Relaxed surfaces of RaBaO4 (P4/nmm)

Miller indices refer to the conventional cell with roughly a = 3.8 Å, c = 13.9 Å. A slab's termination, or an adsorbate's site, needn't be the most stable one. Unless it was free, the lattice is the bulk crystal's, which may come from another functional.

A (001) slab (2 Ba, 8 O and 2 Ra atoms), relaxed in r2SCAN+rVV10:
12
Lattice="3.866 0 0 0 3.866 0 0 0 27.6569" pbc="T T F"
O 0.966 0.966 7.98
Ra 2.899 2.899 8.726
O 0.966 0.966 9.475
O 2.899 2.899 11.404
Ba 0.966 0.966 12.134
O 2.899 2.899 12.882
O 0.966 0.966 14.775
Ba 2.899 2.899 15.523
O 0.966 0.966 16.253
O 2.899 2.899 18.182
Ra 0.966 0.966 18.931
O 2.899 2.899 19.676

A (001) slab (2 Ba, 8 O and 2 Ra atoms), relaxed in r2SCAN+rVV10:
12
Lattice="3.866 0 0 0 3.866 0 0 0 27.7978" pbc="T T F"
O 0.966 0.966 7.972
Ba 2.899 2.899 8.755
O 0.966 0.966 9.463
O 2.899 2.899 11.402
Ra 0.966 0.966 12.154
O 2.899 2.899 12.887
O 0.966 0.966 14.911
Ra 2.899 2.899 15.643
O 0.966 0.966 16.396
O 2.899 2.899 18.335
Ba 0.966 0.966 19.043
O 2.899 2.899 19.826

A (001) slab (4 Ba, 16 O and 4 Ra atoms), relaxed in r2SCAN+rVV10 with the first 14 atoms held:
24
Lattice="3.866 0 0 0 3.866 0 0 0 41.4168" pbc="T T F"
O 2.899 2.899 12.887
O 0.966 0.966 14.769
Ba 2.899 2.899 15.521
O 0.966 0.966 16.253
O 2.899 2.899 18.206
Ra 0.966 0.966 18.963
O 2.899 2.899 19.697
O 0.966 0.966 21.72
Ra 2.899 2.899 22.454
O 0.966 0.966 23.211
O 2.899 2.899 25.164
Ba 0.966 0.966 25.896
O 2.899 2.899 26.647
O 0.966 0.966 28.529
O 0.966 0.966 7.979
Ra 2.899 2.899 8.725
O 0.966 0.966 9.474
O 2.899 2.899 11.41
Ba 0.966 0.966 12.137
Ba 2.899 2.899 29.28
O 0.966 0.966 30.007
O 2.899 2.899 31.943
Ra 0.966 0.966 32.692
O 2.899 2.899 33.438
